Relaxed crystal structures

Sc2V3Ru (R-3m), relaxed in PBEsol:
{"group": "R-3m", "cell": {"a": 5.183, "c": 12.323}, "sites": [["Ru", "3a", 0, 0, 0], ["V", "9d", 0.5, 0, 0.5], ["Sc", "6c", 0, 0, 0.3741]]}

V7Ru (P4/mmm), relaxed in PBEsol:
{"group": "P4/mmm", "cell": {"a": 2.951, "c": 11.871}, "sites": [["Ru", "1a", 0, 0, 0], ["V", "2h", 0.5, 0.5, 0.1269], ["V", "2g", 0, 0, 0.2516], ["V", "2h", 0.5, 0.5, 0.3743], ["V", "1b", 0, 0, 0.5]]}

V5RuGa2 (P-4m2), relaxed in PBEsol:
{"group": "P-4m2", "cell": {"a": 4.683, "c": 4.77}, "sites": [["Ru", "1a", 0, 0, 0], ["V", "1d", 0, 0, 0.5], ["Ga", "2g", 0, 0.5, 0.7438], ["V", "4k", 0.2507, 0.5, 0.2485]]}
